Relaxed point defects in CaTiN2 (P4/nmm)

Each is one defect in a periodic cell, named by the atoms that it adds and removes. Nearby atoms may have rearranged, and its site needn't be the most stable one. Unless it was free, the lattice is the bulk crystal's, which may come from another functional.

One N vacancy (Ca16N31Ti16), relaxed in r2SCAN:
63
Lattice="0 7.5586 -7.5271 7.5586 0 -7.5271 0 -7.5586 -7.5271" pbc="T T T"
N 6.618 -0.939 -20.071
Ca 6.636 -0.94 -17.702
Ca 6.636 2.83 -17.702
N 4.726 0.945 -17.613
Ti 4.779 0.945 -15.782
Ti 4.72 -2.832 -15.728
N 4.725 -4.723 -15.054
N 6.614 -2.834 -15.054
N 1.008 -0.882 -15.054
N 4.661 -0.882 -15.054
N 6.614 0.945 -15.132
N 4.661 2.771 -15.054
N 6.614 4.724 -15.054
N 2.834 -2.834 -14.976
Ti 6.616 -4.728 -14.381
Ti 6.611 -0.941 -14.381
Ti 6.611 2.83 -14.381
Ti 6.616 6.618 -14.381
Ti 2.834 -1 -14.326
Ti 2.834 2.89 -14.326
N 2.834 -4.736 -12.516
N 6.618 -4.73 -12.544
N 2.834 -0.947 -12.496
N 6.61 -0.939 -12.544
N 2.834 2.837 -12.496
N 6.61 2.829 -12.544
Ca 4.714 -6.614 -12.427
Ca 0.949 -2.856 -12.406
Ca 4.72 -2.856 -12.406
Ca 0.943 0.945 -12.422
Ca 4.726 0.945 -12.422
Ca 4.72 4.746 -12.406
Ca 2.834 -4.723 -10.159
Ca 2.834 -0.934 -10.154
Ca 6.592 -0.94 -10.175
Ca 2.834 2.824 -10.154
Ca 6.592 2.83 -10.175
Ca 2.834 6.612 -10.159
N 0.957 0.945 -10.065
N 4.712 0.945 -10.065
N 0.951 -2.839 -10.037
N 4.718 -2.839 -10.037
N 0.951 4.728 -10.037
N 4.718 4.728 -10.037
Ti 0.89 -6.614 -8.255
Ti 0.949 -2.837 -8.201
Ti 4.72 -2.837 -8.201
Ti 0.957 0.945 -8.227
Ti 4.712 0.945 -8.227
Ti 0.949 4.726 -8.201
N 6.614 0.945 -7.605
N 1.008 -4.787 -7.527
N 0.944 -0.946 -7.527
N 4.725 -0.946 -7.527
N 2.834 0.945 -7.527
N 0.944 2.836 -7.527
N 2.834 -2.835 -7.449
Ti 2.834 -0.933 -6.827
Ti 2.834 2.823 -6.827
N 2.834 -0.933 -4.989
Ca 0.949 -2.813 -4.879
Ca 0.955 0.945 -4.9
N 0.942 0.945 -2.559
